Relaxed structures: amorphous SiO2/HfO2 with an oxide layer of 75% B and 25% Sr

Each slab has the added oxide between SiO2 below and HfO2 above. Learned potentials melted, quenched and relaxed it. DFT then relaxed only its middle, for up to 12 steps.

A slab (B6Hf24O107Si24Sr2), relaxed in r2SCAN:
163
Lattice="10.5 0 0 0 10.5 0 0 0 29" pbc="T T F"
O 8.038 7.598 5.348
O 1.297 8.131 5.433
O 9.515 9.741 5.37
O 1.598 0.231 5.598
O 1.614 5.299 5.551
O 8.597 4.931 5.733
O 2.584 2.646 5.847
O 6.602 9.758 5.827
Si 0.568 9.525 5.931
Si 8.099 9.102 5.978
O 4.185 0.449 6.309
O 0.085 3.268 6.345
Si 8.619 6.443 6.312
Si 1.216 6.733 6.274
Si 2.69 1.112 6.43
Si 1.607 3.85 6.355
O 10.165 6.702 6.713
Si 9.147 3.828 6.809
O 7.977 2.748 6.975
Si 5.559 10.349 6.966
O 2.138 6.81 7.609
O 8.351 9.051 7.589
O 0.426 9.484 7.557
O 6.371 1.012 7.714
O 7.773 6.522 7.684
O 2.039 4.202 7.874
O 2.243 1.185 8
O 9.152 0.88 8.175
Si 7.746 1.691 8.17
O 5.19 9.317 8.198
O 9.245 4.48 8.317
Si 9.56 9.828 8.345
Si 2.451 5.575 8.622
O 6.657 4.666 8.944
Si 8.066 5.465 8.865
O 4.051 5.562 8.867
Si 2.656 1.273 9.564
O 4.149 0.682 9.747
Si 5.084 9.857 9.733
O 7.582 2.077 9.762
Si 5.331 5.185 9.783
O 9.696 9.317 9.846
O 1.457 5.614 9.854
O 2.659 2.792 10.147
O 8.637 6.083 10.231
O 6.552 10.249 10.258
O 1.646 0.496 10.565
O 5.574 6.509 10.682
O 4.806 4.074 10.845
O 4.508 8.843 10.825
Si 7.295 0.996 10.951
Si 3.402 3.496 11.386
Si 1.712 5.97 11.382
O 2.929 7.008 11.416
Si 9.406 9.417 11.434
Si 4.505 7.402 11.535
O 8.584 0.316 11.663
Si 9.111 6.46 11.761
O 8.729 8.051 11.927
O 0.292 6.375 11.972
Si 1.355 0.265 12.146
O 6.411 1.718 12.092
O 2.366 4.59 12.083
O 0.316 9.549 12.224
O 3.817 2.485 12.572
O 8.489 5.508 12.827
O 0.741 1.607 12.851
O 2.725 10.391 12.936
O 4.892 7.287 13.087
Si 5.272 2.03 13.178
O 4.81 0.617 13.93
B 3.441 0.222 14.025
B 0.011 1.711 14.021
O 5.785 3.204 14.134
O 2.562 7.276 14.257
Sr 8.261 4.142 14.563
Sr 1.726 4.693 14.599
Si 4.189 7.092 14.559
O 9.885 0.706 14.689
O 10.473 2.908 14.717
O 0.439 6.848 14.93
B 1.454 7.794 14.896
O 4.205 5.535 15.079
O 3.083 0.161 15.324
O 4.697 8.25 15.518
O 1.308 8.97 15.487
B 9.985 6.64 15.928
O 6.951 9.627 15.861
Hf 5.138 3.844 15.984
Hf 5.15 10.165 16.13
O 6.749 5.003 16.208
O 5.803 1.871 16.348
O 3.097 3.28 16.3
O 9.098 7.586 16.274
B 2.067 9.909 16.256
O 9.977 5.332 16.365
Hf 10.181 1.478 16.533
O 1.191 0.399 16.83
O 2.953 9.316 17.239
O 0.887 3.106 17.329
Hf 8.022 8.791 17.347
O 8.609 0.555 17.444
B 2.272 3.344 17.366
O 8.347 3.306 17.747
Hf 7.048 1.764 17.981
O 0.979 6.863 17.972
O 6.802 7.239 18.032
O 5.688 10.495 18.047
O 5.593 3.79 18.122
Hf 7.35 5.115 18.12
Hf 0.378 4.974 18.309
O 2.6 4.027 18.519
Hf 2.625 7.937 18.658
O 9.199 8.704 18.945
O 9.136 5.729 18.99
O 3.94 6.364 18.96
Hf 5.587 7.397 19.65
O 4.046 2.032 19.703
Hf 4.298 3.955 19.665
O 4.116 8.909 19.655
Hf 4.996 0.235 19.916
O 6.652 1.669 19.928
Hf 10.181 7.374 19.884
O 6.327 5.444 19.982
O 1.337 8.638 19.998
O 1.001 5.57 20.11
O 6.57 9.091 20.128
O 3.108 0.238 21.657
O 8.358 0.238 21.661
O 3.105 3.738 21.659
O 8.357 3.737 21.663
O 3.108 7.238 21.656
O 8.359 7.237 21.661
O 0.579 0.238 21.849
O 5.83 0.238 21.853
O 0.578 3.739 21.854
O 5.828 3.736 21.853
O 0.579 7.238 21.853
O 5.832 7.237 21.852
Hf 1.694 1.989 22.14
Hf 6.945 1.988 22.145
Hf 1.693 5.489 22.14
Hf 6.944 5.486 22.144
Hf 1.695 8.988 22.138
Hf 6.946 8.987 22.143
Hf 4.358 0.236 23.243
Hf 9.611 0.236 23.244
Hf 4.357 3.735 23.244
Hf 9.608 3.737 23.247
Hf 4.358 7.236 23.24
Hf 9.609 7.237 23.246
O 3.062 1.989 23.615
O 8.314 1.99 23.62
O 3.061 5.492 23.614
O 8.312 5.489 23.619
O 3.063 8.991 23.613
O 8.313 8.99 23.618
O 0.256 1.986 23.667
O 5.504 1.987 23.67
O 0.255 5.488 23.668
O 5.503 5.485 23.666
O 0.256 8.988 23.666
O 5.505 8.986 23.666

A slab (B6Hf24O107Si24Sr2), relaxed in r2SCAN:
163
Lattice="10.5 0 0 0 10.5 0 0 0 29" pbc="T T F"
O 3.55 8.438 5.335
O 6.117 7.909 5.397
O 0.806 8.001 5.53
O 8.722 7.001 5.568
O 2.307 5.9 5.776
O 5.354 0.035 5.994
O 6.654 5.325 6.037
Si 2.321 7.546 5.957
Si 4.986 8.916 6.022
Si 7.18 6.887 6.127
O 6.625 2.439 6.399
Si 10.06 7.42 6.434
Si 6.469 0.862 6.919
O 7.717 10.283 6.863
O 0.992 3.598 6.97
Si 6.401 3.985 6.98
Si 1.484 5.181 7.025
O 0.138 6.085 7.194
O 4.889 4.062 7.55
O 9.618 8.591 7.486
O 7.299 7.582 7.613
O 2.421 7.739 7.572
O 4.834 8.659 7.628
Si 8.091 9.01 7.85
O 7.447 4.266 8.179
Si 1.266 2.675 8.305
O 2.571 5.163 8.251
O 0.709 1.144 8.418
Si 3.432 8.661 8.422
O 2.777 10.134 8.415
O 6.251 1.048 8.544
O 2.889 2.609 8.496
Si 3.678 4.028 8.616
Si 1.574 0.152 9.329
O 8.296 9.377 9.402
O 0.858 3.491 9.648
O 0.679 9.37 9.593
O 3.591 7.812 9.764
Si 7.622 4.224 9.855
O 8.903 3.261 10.041
Si 5.87 0.789 10.11
O 4.224 4.436 10.063
Si 9.727 9.052 10.167
O 7.965 5.742 10.339
O 9.858 7.494 10.451
O 2.042 0.969 10.621
O 5.483 9.771 10.572
O 4.604 1.637 10.66
Si 10.272 3.581 10.819
O 7.249 1.076 10.899
O 6.617 3.667 11.027
Si 9.188 6.283 11.254
Si 3.621 7.546 11.34
O 10.246 5.075 11.446
O 9.591 10.118 11.378
Si 3.213 1.617 11.523
Si 3.727 4.612 11.592
O 2.988 6.076 11.696
O 5.202 7.565 11.828
Si 8.183 0.229 11.885
O 2.941 3.192 11.949
O 2.923 8.888 11.921
O 0.053 2.564 12.027
Si 5.83 9.041 11.992
O 7.382 9.376 12.325
O 4.94 4.724 12.642
Si 6.231 3.716 12.654
O 8.789 6.941 12.661
O 3.178 0.648 12.838
B 10.149 1.557 12.848
O 8.74 1.315 12.961
B 2.804 9.775 12.98
O 5.093 9.6 13.344
O 7.496 4.461 13.439
O 5.841 2.429 13.516
O 0.472 0.862 13.598
O 2.22 9.338 14.099
Si 8.767 7.1 14.254
B 5.503 10.148 14.498
B 7.774 4.875 14.743
O 6.752 0.028 14.807
O 9.739 8.311 14.814
O 8.944 5.618 14.901
O 7.353 7.639 14.854
Hf 0.664 10.058 15.106
Sr 7.845 2.134 15.156
Sr 3.818 2.29 15.403
O 4.538 10.309 15.508
O 9.328 0.254 15.752
O 7.085 4.387 15.789
Hf 8.032 9.315 15.766
O 1.714 0.992 15.999
B 4.72 9.599 16.676
O 5.884 8.947 16.952
O 1.111 9.137 17.119
O 5.553 2.621 17.392
O 8.389 2.707 17.601
O 3.162 6.324 17.596
O 3.68 9.655 17.588
O 8.359 8.918 17.695
O 5.738 5.867 17.752
O 8.284 5.944 17.825
Hf 1.879 0.509 17.898
O 2.953 2.212 17.851
Hf 6.843 4.101 17.863
Hf 6.874 7.446 18.13
Hf 1.687 7.481 18.14
O 0.81 5.596 18.387
O 0.047 0.641 18.828
Hf 4.448 2.307 19.125
B 1.283 4.504 19.126
Hf 4.238 5.911 19.19
Hf 9.234 2.271 19.282
O 0.012 7.74 19.349
Hf 9.374 9.456 19.329
O 5.475 0.614 19.432
Hf 9.44 5.863 19.368
O 0.218 3.719 19.462
O 5.256 4.119 19.468
O 5.386 7.704 19.477
Hf 4.434 9.516 19.526
O 2.538 4.41 19.659
O 2.821 0.395 19.78
O 8.197 0.576 19.834
O 8.064 4.122 19.756
O 8.04 7.569 19.836
O 2.792 7.719 19.771
O 9.185 2.363 21.449
O 3.937 5.855 21.449
O 9.186 5.86 21.449
O 3.94 9.356 21.445
O 9.192 9.358 21.449
O 3.936 2.366 21.451
O 1.407 2.359 21.64
O 6.657 2.36 21.643
O 1.408 5.857 21.64
O 6.658 5.858 21.645
O 1.412 9.359 21.647
O 6.663 9.357 21.637
Hf 2.523 0.61 21.93
Hf 7.775 0.61 21.925
Hf 2.527 4.109 21.932
Hf 7.776 4.109 21.931
Hf 2.527 7.607 21.927
Hf 7.778 7.608 21.931
Hf 5.189 2.358 23.036
Hf 10.438 2.359 23.034
Hf 5.189 5.857 23.037
Hf 10.44 5.858 23.035
Hf 5.191 9.356 23.029
Hf 10.439 9.357 23.036
O 3.892 0.611 23.401
O 9.14 0.612 23.402
O 3.893 4.116 23.41
O 9.144 4.116 23.407
O 3.896 7.609 23.399
O 9.146 7.61 23.406
O 1.083 0.61 23.459
O 6.333 0.606 23.45
O 1.087 4.106 23.457
O 6.337 4.105 23.461
O 1.088 7.606 23.457
O 6.338 7.61 23.458

A slab (B6Hf24O107Si24Sr2), relaxed in r2SCAN:
163
Lattice="10.5 0 0 0 10.5 0 0 0 29" pbc="T T F"
O 10.174 3.996 5.362
O 0.719 6.55 5.429
O 10.313 9.225 5.522
O 7.575 3.194 5.663
O 2.319 4.42 5.74
O 6.128 1.006 5.839
O 9.475 1.37 5.753
O 4.923 3.544 6.014
Si 0.816 5 5.994
Si 9.132 2.937 6.07
Si 0.765 8.012 6.133
O 2.261 8.677 6.193
Si 6.217 2.586 6.341
O 4.152 6.164 6.282
Si 10.264 0.127 6.407
O 5.412 8.695 6.416
Si 3.755 4.588 6.513
O 3.888 0.28 6.593
O 1.303 0.606 6.622
Si 5.433 10.312 6.734
Si 2.505 10.096 6.995
Si 4.936 7.294 7.159
O 0.504 5.069 7.592
O 6.242 6.45 7.606
O 9.269 3.171 7.674
O 0.287 7.834 7.677
O 9.679 10.195 7.869
O 6.409 2.52 7.966
O 8.171 8.088 8.027
O 3.454 4.271 8.077
O 6.099 10.469 8.217
Si 9.619 8.668 8.427
Si 9.75 4.507 8.459
O 4.032 7.667 8.463
O 8.523 5.543 8.585
Si 7.463 6.754 8.599
O 2.544 9.824 8.587
Si 6.594 1.3 9.027
Si 3.275 8.662 9.47
Si 3.676 4.506 9.673
O 4.986 5.448 9.663
O 7.902 1.093 9.931
O 10.241 4.419 10.002
O 2.213 5 10.031
O 9.846 8.845 9.981
O 5.322 1.372 10.117
O 6.964 6.913 10.162
O 2.184 7.839 10.36
O 4.428 9.326 10.41
Si 6.116 5.675 10.789
O 4.055 3.607 11.032
O 7.119 4.407 11.022
Si 1.01 4.583 11.04
Si 4.973 0.165 11.156
Si 10.291 9.503 11.371
O 1.224 10.319 11.455
Si 7.83 0.791 11.553
Si 1.548 7.493 11.834
O 6.433 10.49 11.9
O 1.052 3.319 11.955
O 1.19 5.944 12.04
O 9.092 10.378 11.971
O 5.237 5.753 12.19
O 0.111 8.172 12.214
O 3.757 0.384 12.252
O 8.022 2.196 12.309
Si 7.36 3.662 12.469
Si 4.551 4.204 12.48
Si 2.388 10.058 12.584
O 2.581 8.419 12.798
O 5.849 3.375 13.035
O 8.271 4.625 13.386
O 3.488 4.372 13.641
O 1.85 0.239 13.976
Sr 1.557 2.947 14.104
O 0.184 9.234 14.804
O 9.201 7.391 14.945
B 9.39 8.731 14.938
B 0.845 10.412 14.894
Sr 4.385 6.197 15.001
O 8.371 9.667 14.984
Hf 8.502 5.547 15.126
O 6.632 5.652 15.612
B 7.18 9.634 15.662
O 0.67 0.868 15.85
O 7.999 3.409 15.939
O 10.265 4.097 15.852
O 6.523 0.312 15.957
O 6.653 8.457 16.14
B 9.252 3.293 16.351
O 2.401 3.653 16.415
O 4.739 4.16 16.518
B 3.699 3.34 16.709
Hf 6.634 4.424 17.345
O 8.521 5.516 17.286
O 4.011 7.046 17.345
O 4 2.155 17.439
O 9.639 2.595 17.529
Hf 5.682 0.79 17.648
O 9.612 9.663 17.63
O 4.519 9.591 17.701
Hf 0.345 0.692 17.826
Hf 0.888 4.103 17.827
Hf 5.881 7.957 17.883
O 6.859 2.368 18.207
O 0.433 6.16 18.265
O 5.873 5.954 18.354
O 1.76 10.154 18.595
O 1.455 2.324 18.689
O 6.867 10.06 18.716
O 2.492 4.587 18.878
O 7.701 7.629 19.021
Hf 3.922 6.016 19.085
Hf 8.877 5.981 19.145
B 0.873 7.175 19.087
O 2.155 7.508 19.346
Hf 3.358 9.385 19.296
Hf 8.627 9.405 19.252
Hf 3.349 2.651 19.375
Hf 8.521 2.692 19.36
O 7.589 4.429 19.388
O 4.377 0.81 19.711
O 9.621 0.836 19.681
O 10.068 4.142 19.673
O 4.701 4.12 19.798
O 10.245 7.758 19.757
O 4.762 7.851 19.802
O 3.522 2.517 21.418
O 8.773 2.519 21.422
O 3.513 6.003 21.421
O 8.763 6.003 21.422
O 3.52 9.507 21.419
O 8.772 9.507 21.42
O 0.796 2.509 21.612
O 6.047 2.512 21.615
O 0.79 6.005 21.617
O 6.039 6.011 21.621
O 0.797 9.503 21.609
O 6.043 9.508 21.616
Hf 4.932 0.761 21.904
Hf 10.183 0.756 21.902
Hf 4.926 4.26 21.907
Hf 10.173 4.256 21.908
Hf 4.926 7.758 21.908
Hf 10.178 7.754 21.905
Hf 2.264 2.508 23
Hf 7.515 2.511 23.005
Hf 2.259 6.003 23.004
Hf 7.51 6.009 23.008
Hf 2.263 9.504 23
Hf 7.513 9.508 23.002
O 1.115 0.754 23.427
O 3.554 0.76 23.369
O 6.366 0.76 23.43
O 8.806 0.761 23.369
O 1.109 4.255 23.434
O 3.55 4.257 23.378
O 6.359 4.26 23.436
O 8.8 4.26 23.383
O 1.111 7.757 23.433
O 3.551 7.756 23.375
O 6.361 7.763 23.438
O 8.803 7.756 23.373

A slab (B6Hf24O107Si24Sr2), relaxed in r2SCAN:
163
Lattice="10.5 0 0 0 10.5 0 0 0 29" pbc="T T F"
O 3.506 0.895 5.249
O 6.03 0.002 5.376
O 0.724 1.404 5.4
O 8.492 1.073 5.477
O 3.828 8.836 5.688
Si 4.524 10.298 5.912
Si 2.151 1.126 6.132
O 1.508 7.546 6.25
Si 7.138 0.727 6.322
Si 9.848 1.529 6.257
O 7.426 4.479 6.306
O 4.62 3.964 6.362
O 1.972 4.996 6.458
O 9.909 5.659 6.54
O 9.697 3.078 6.663
Si 2.565 8.672 6.733
O 6.497 2.115 6.893
Si 0.924 6.165 6.924
O 1.912 10.171 6.854
O 2.488 2.455 7.028
Si 6.124 3.7 6.964
Si 3.104 3.962 7.029
Si 8.919 4.444 7.011
O 7.571 10.186 7.506
O 4.598 0.019 7.55
O 9.974 0.565 7.57
O 3.237 8.404 8.207
Si 8.942 10.105 8.388
O 6.092 4.233 8.508
O 3.309 4.565 8.494
O 0.801 6.593 8.493
O 8.658 4.427 8.63
O 9.435 8.549 8.622
Si 4.135 9.627 8.835
O 7.09 6.854 9.12
Si 4.644 4.183 9.407
Si 10.36 7.456 9.491
O 5.448 9.009 9.538
Si 8.088 5.605 9.621
O 8.84 0.417 9.773
O 3.133 10.392 9.882
O 4.36 2.744 10.126
O 9.371 6.4 10.195
Si 6.537 8.002 10.161
O 4.753 5.205 10.642
O 0.795 8.035 10.685
O 7.298 4.928 10.841
O 7.759 8.843 10.799
Si 8.221 10.339 11.13
Si 2.596 10.478 11.43
O 6.958 0.732 11.548
O 5.959 7.25 11.466
Si 6.021 5.64 11.552
Si 4.088 2.589 11.742
O 1.063 0.442 11.826
O 3.539 1.106 12.097
Si 1.657 7.781 12.062
O 2.758 8.998 12.082
O 3.028 3.712 12.213
O 2.432 6.357 12.151
O 9.314 10.337 12.313
O 5.541 2.684 12.463
B 10.468 0.498 12.654
O 0.603 4.667 12.803
Si 6.641 1.589 12.876
Si 2.211 4.922 12.923
O 6.096 5.264 13.105
O 8.493 5.185 13.171
O 8.02 2.24 13.423
O 0.72 8.007 13.358
B 7.27 4.956 13.765
O 10.426 1.199 13.861
Si 9.934 4.958 13.893
O 6.138 0.48 13.981
Si 9.211 2.147 14.536
O 2.637 4.979 14.477
B 10.403 7.659 14.455
O 10.242 6.305 14.736
O 9.864 3.604 14.809
O 7.199 4.502 15.025
B 5.334 0.921 15.051
O 4.83 2.165 15.098
O 9.897 8.657 15.188
Sr 7.439 9.252 15.525
O 8.615 1.562 15.933
O 4.944 6.399 15.864
Sr 1.342 9.907 16.057
O 5.216 0.145 16.162
Hf 3.332 5.379 16.254
Hf 6.479 5.427 16.585
O 7.85 6.978 16.588
O 2.356 7.189 16.587
O 2.514 1.616 16.762
O 4.85 4.049 17.005
Hf 4.591 1.995 17.138
B 2.939 7.657 17.724
O 10.483 0.701 17.805
Hf 8.458 2.188 17.887
O 7.447 3.974 17.861
O 2.44 4.193 17.897
O 7.198 9.326 17.938
O 2.887 9.01 18.004
O 10.192 3.319 18.194
O 6.416 1.506 18.276
Hf 1.505 2.209 18.341
Hf 8.053 7.562 18.442
O 6.359 6.374 18.635
O 3.512 6.707 18.575
O 10.223 8.215 18.581
O 3.678 1.404 18.959
B 0.694 7.67 19.404
O 8.568 0.971 19.548
O 0.987 6.345 19.538
Hf 6.762 10.377 19.541
Hf 3.068 5.044 19.592
O 8.658 6.031 19.637
Hf 10.15 10.207 19.56
Hf 10.131 4.696 19.701
Hf 6.82 4.76 19.658
Hf 3.148 10.163 19.662
O 1.367 0.794 19.88
O 4.868 4.15 20.048
O 1.35 8.688 20.143
O 4.986 9.431 20.098
O 8.452 3.581 20.223
O 1.479 3.717 20.164
O 8.329 8.989 20.172
O 3.16 4.928 21.8
O 6.665 4.927 21.796
O 10.175 4.928 21.8
O 3.169 10.177 21.808
O 6.672 10.178 21.81
O 10.174 10.179 21.804
O 3.172 2.401 22.001
O 6.676 2.402 21.998
O 10.174 2.401 22.003
O 3.168 7.652 22.002
O 6.669 7.652 21.993
O 10.168 7.653 21.996
Hf 1.422 3.519 22.289
Hf 4.922 3.517 22.282
Hf 8.425 3.516 22.285
Hf 1.418 8.769 22.289
Hf 4.92 8.769 22.292
Hf 8.42 8.769 22.288
Hf 3.173 0.932 23.392
Hf 6.675 0.934 23.392
Hf 10.174 0.93 23.392
Hf 3.165 6.179 23.386
Hf 6.667 6.182 23.381
Hf 10.168 6.183 23.385
O 1.425 2.081 23.819
O 4.926 2.081 23.811
O 8.423 2.082 23.819
O 1.419 4.889 23.762
O 4.915 4.888 23.751
O 8.419 4.891 23.752
O 1.414 7.332 23.815
O 4.92 7.329 23.814
O 8.415 7.331 23.812
O 1.421 10.138 23.764
O 4.922 10.139 23.765
O 8.427 10.139 23.762

A slab (B6Hf24O107Si24Sr2), relaxed in r2SCAN:
163
Lattice="10.5 0 0 0 10.5 0 0 0 29" pbc="T T F"
O 3.889 1.062 5.446
O 4.682 3.587 5.362
O 5.248 6.187 5.439
O 7.399 4.626 5.474
O 4.439 8.883 5.536
O 2.062 2.992 5.798
O 0.279 1.008 5.878
Si 5.783 4.693 5.857
O 9.86 3.636 6.05
Si 3.622 2.554 6.085
O 8.658 9.953 6.134
O 9.553 6.292 6.208
Si 5.192 7.603 6.234
Si 4.602 10.347 6.243
O 6.201 0.14 6.411
Si 0.587 2.57 6.37
Si 8.778 4.847 6.374
O 6.732 8.081 6.511
O 0.325 8.695 6.645
Si 10.162 10.208 6.676
Si 7.301 9.563 6.913
Si 10.303 7.266 7.299
O 5.727 4.439 7.449
O 4.367 7.405 7.604
O 3.867 2.398 7.704
O 4.069 10.345 7.788
O 8.222 4.952 7.921
O 1.017 6.368 7.915
O 0.714 2.523 7.986
O 10.142 0.188 8.23
O 9.318 7.638 8.543
O 7.586 9.566 8.516
Si 6.739 4.906 8.607
Si 4.22 1.172 8.73
Si 10.347 1.604 8.997
Si 4.479 6.776 9.077
O 3.244 5.717 9.225
O 5.986 6.195 9.216
O 8.941 2.346 9.294
O 5.693 1.337 9.426
Si 1.641 5.954 9.356
Si 8.503 8.65 9.503
O 6.851 3.896 9.828
O 3.204 0.975 9.973
O 0.964 4.649 10.082
O 4.312 7.879 10.236
O 1.333 7.209 10.344
O 0.602 1.409 10.382
Si 8.139 3.164 10.44
O 9.476 9.494 10.513
O 7.552 7.874 10.584
Si 6.152 1.19 11
O 9.067 4.305 11.128
O 6.527 10.152 11.266
O 7.449 2.069 11.416
Si 0.147 4.475 11.495
Si 3.478 0.756 11.569
Si 4.117 8.186 11.814
Si 6.969 8.725 11.847
O 4.852 1.546 11.9
O 3.635 9.703 11.944
Si 0.712 1.564 11.978
Si 1.325 7.176 11.97
Si 9.737 9.472 12.121
O 0.44 3.119 12.345
O 2.228 1.283 12.421
O 0.578 5.77 12.396
O 2.899 7.268 12.419
O 5.631 8.024 12.485
O 0.41 8.411 12.476
O 10.181 0.463 12.606
O 8.293 9.019 12.825
O 8.845 4.259 14.259
O 7.866 6.546 14.438
B 7.904 5.125 14.495
O 5.793 2.202 14.787
O 1.742 3.552 14.961
O 6.633 4.975 15.196
B 6.815 6.381 15.364
O 2.699 8.305 15.387
B 1.545 8.807 15.41
O 0.384 9.31 15.354
B 6.766 1.636 15.529
Hf 10.44 4.043 15.53
O 3.808 4.601 15.527
B 2.926 3.547 15.588
Sr 8.582 8.904 15.691
O 7.08 0.351 15.843
Hf 5.357 3.511 16.324
O 0.042 5.811 16.257
O 6.444 7.18 16.336
O 3.433 2.475 16.375
O 7.249 2.545 16.535
O 10.203 2.447 16.613
Sr 3.295 6.637 17.121
O 5.429 5.116 17.764
O 1.354 7.871 17.843
O 8.788 10.323 17.843
O 8.587 5.03 17.909
O 8.752 7.603 17.936
O 5.131 10.484 17.887
O 1.689 0.361 18.033
Hf 7.03 1.004 17.96
Hf 3.513 1.295 18.179
Hf 10.304 1.314 18.219
O 1.574 4.884 18.21
Hf 7.088 6.348 18.233
Hf 0.023 6.448 18.221
O 5.349 2.501 18.276
O 8.465 2.154 18.929
B 1.648 3.731 18.904
O 2.912 3.082 19.085
O 0.463 3.01 19.213
O 3.511 8.277 19.182
O 6.703 7.971 19.383
Hf 1.642 9.148 19.388
Hf 8.746 9.073 19.511
Hf 8.894 3.992 19.575
Hf 4.857 4.194 19.561
Hf 5.124 9.291 19.559
O 10.434 8.054 19.818
O 6.952 0.056 19.875
O 10.362 0.061 19.931
O 6.92 5.066 19.918
O 3.534 0.27 19.961
O 10.19 5.452 19.985
O 3.66 5.552 19.975
O 1.673 4.163 21.618
O 5.172 4.163 21.618
O 8.668 4.165 21.621
O 1.683 9.414 21.614
O 5.184 9.413 21.619
O 8.678 9.415 21.615
O 1.676 1.443 21.808
O 5.177 1.442 21.815
O 8.676 1.446 21.812
O 1.677 6.692 21.812
O 5.179 6.693 21.814
O 8.678 6.693 21.813
Hf 3.426 0.329 22.098
Hf 6.927 0.329 22.101
Hf 10.426 0.33 22.094
Hf 3.427 5.579 22.099
Hf 6.926 5.578 22.102
Hf 10.426 5.579 22.101
Hf 1.673 2.914 23.201
Hf 5.173 2.917 23.203
Hf 8.673 2.915 23.205
Hf 1.68 8.167 23.2
Hf 5.181 8.166 23.205
Hf 8.68 8.166 23.202
O 3.421 1.771 23.624
O 6.925 1.768 23.629
O 10.426 1.768 23.625
O 3.422 4.214 23.576
O 6.917 4.211 23.579
O 10.419 4.211 23.575
O 3.429 7.022 23.624
O 6.931 7.019 23.63
O 10.43 7.02 23.628
O 3.431 9.465 23.576
O 6.932 9.462 23.577
O 10.429 9.462 23.567

A slab (B6Hf24O107Si24Sr2), relaxed in r2SCAN:
163
Lattice="10.5 0 0 0 10.5 0 0 0 29" pbc="T T F"
O 6.951 3.549 5.323
O 6.337 0.711 5.393
O 8.089 6.135 5.649
O 4.456 2.57 5.694
O 9.718 8.455 5.705
Si 6.037 2.273 5.834
O 7.079 8.586 5.875
O 1.895 8.942 5.857
O 0.237 0.528 6
Si 8.378 7.651 6.241
O 2.039 2.406 6.33
Si 7.242 4.876 6.295
Si 0.393 9.435 6.299
Si 6.135 9.835 6.314
O 3.613 6.975 6.385
O 4.548 9.423 6.364
O 5.799 5.492 6.689
Si 3.227 8.515 6.712
O 9.952 2.892 6.821
Si 0.662 1.818 6.906
Si 3.451 2.865 6.949
O 3.433 4.455 7.231
Si 4.321 5.8 7.255
O 6.229 2.314 7.432
O 8.01 4.345 7.64
O 8.595 7.397 7.828
O 6.647 10.227 7.812
O 0.296 9.447 7.912
Si 8.977 3.139 8.104
O 2.76 8.645 8.286
Si 6.831 1.205 8.433
O 3.767 2.085 8.366
O 0.946 1.65 8.517
O 8.358 1.677 8.535
O 4.397 6.359 8.751
Si 1.286 8.733 8.973
O 0.512 7.299 9.15
Si 9.36 7.434 9.226
O 9.813 3.481 9.445
O 5.959 1.307 9.771
Si 4.398 1.765 9.838
Si 0.7 2.69 9.771
O 8.917 8.855 9.894
O 1.691 3.957 10.044
O 8.885 6.214 10.189
O 1.259 9.597 10.311
Si 4.298 6.523 10.36
O 3.652 0.583 10.662
O 4.351 3.073 10.736
O 2.684 6.408 10.693
O 5.091 7.884 10.774
O 0.762 1.705 11.047
Si 1.815 5.104 11.211
O 5.012 5.41 11.316
Si 0.813 0.136 11.472
Si 8.851 9.076 11.502
Si 9.413 6.223 11.736
O 0.351 5.455 11.829
O 7.258 9.228 11.841
Si 4.324 4.092 11.973
O 9.787 10.322 11.957
O 9.641 7.789 12.097
Si 5.8 8.534 12.096
Si 3.574 0.229 12.258
O 2.779 4.45 12.356
O 4.656 9.567 12.644
O 2.004 10.414 12.572
O 8.22 5.727 12.713
O 3.945 1.509 13.147
O 6.081 7.404 13.24
O 5.101 3.54 13.291
B 4.862 2.283 13.802
Si 7.381 6.535 13.877
B 9.407 2.718 14.079
O 0.028 2.102 14.196
O 8.302 3.263 14.152
O 8.403 7.684 14.418
O 5.499 1.827 14.914
O 6.754 5.753 15.088
O 0.014 8.098 15.365
B 5.244 0.539 15.495
B 9.158 7.951 15.508
O 6.209 10.101 15.554
Sr 4.93 7.399 15.76
O 8.982 10.491 15.801
O 3.991 0.301 15.986
Hf 0.014 1.095 15.983
O 2.021 3.885 16.029
O 1.343 9.905 16.135
O 2.532 6.282 16.208
Sr 7.24 3.595 16.402
B 1.788 5.164 16.424
B 0.735 8.703 16.352
O 8.574 8.06 16.752
Hf 7.546 10.125 17.158
O 9.549 2.207 17.261
Hf 2.917 0.031 17.6
O 6.64 1.336 17.646
O 0.964 5.228 17.621
O 5.944 5.612 17.586
O 0.818 8.185 17.629
O 1.334 1.399 17.651
O 8.664 5.108 17.735
O 3.514 8.5 17.684
O 6.325 8.504 17.75
Hf 2.285 3.254 17.948
Hf 7.606 6.752 18.041
O 3.828 2.032 18.092
Hf 2.434 6.811 18.293
O 3.363 4.84 18.507
O 9.12 10.244 18.689
Hf 10.14 1.647 19.193
Hf 10.001 4.989 19.235
Hf 5.448 1.476 19.255
Hf 5.127 5.22 19.349
Hf 5.041 8.649 19.329
O 3.998 10.393 19.296
O 9.094 6.981 19.415
Hf 10.288 8.689 19.366
O 1.12 3.3 19.605
O 3.929 6.954 19.644
O 9.112 3.267 19.674
O 6.004 3.388 19.711
O 6.45 6.834 19.801
O 1.116 6.89 19.795
O 1.011 10.305 19.764
O 6.437 10.255 19.823
O 5.186 1.595 21.43
O 10.437 1.595 21.424
O 5.187 5.095 21.431
O 10.437 5.096 21.425
O 5.188 8.594 21.43
O 10.438 8.594 21.426
O 2.465 1.59 21.626
O 7.713 1.59 21.626
O 2.465 5.09 21.624
O 7.713 5.091 21.625
O 2.466 8.591 21.622
O 7.715 8.589 21.626
Hf 1.352 3.34 21.909
Hf 6.601 3.341 21.914
Hf 1.352 6.84 21.908
Hf 6.601 6.84 21.914
Hf 1.353 10.34 21.909
Hf 6.602 10.339 21.915
Hf 3.938 1.589 23.015
Hf 9.19 1.59 23.009
Hf 3.937 5.09 23.014
Hf 9.189 5.09 23.011
Hf 3.937 8.589 23.013
Hf 9.19 8.588 23.012
O 2.792 3.341 23.436
O 5.233 3.342 23.388
O 8.044 3.341 23.436
O 10.484 3.341 23.381
O 2.792 6.84 23.436
O 5.233 6.843 23.388
O 8.044 6.839 23.439
O 10.485 6.843 23.383
O 2.793 10.34 23.437
O 5.233 10.342 23.387
O 8.045 10.34 23.438
O 10.484 10.344 23.382
